Relaxed crystal structures

LaPt7 (Fm-3m), no spin, relaxed in r2SCAN:
{"group": "Fm-3m", "cell": {"a": 8.14}, "sites": [["La", "4a", 0, 0, 0], ["Pt", "4b", 0.5, 0.5, 0.5], ["Pt", "24d", 0, 0.25, 0.25]]}

IrPt7 (Fm-3m), relaxed in r2SCAN:
{"group": "Fm-3m", "cell": {"a": 7.854}, "sites": [["Ir", "4a", 0, 0, 0], ["Pt", "4b", 0.5, 0.5, 0.5], ["Pt", "24d", 0, 0.25, 0.25]]}

ScPt12 (R-3), no spin, relaxed in r2SCAN:
{"group": "R-3", "cell": {"a": 10.076, "c": 6.861}, "sites": [["Sc", "3a", 0, 0, 0], ["Pt", "18f", 0.3027, 0.0727, 0.002], ["Pt", "18f", 0.6196, 0.1547, -0.0023]]}
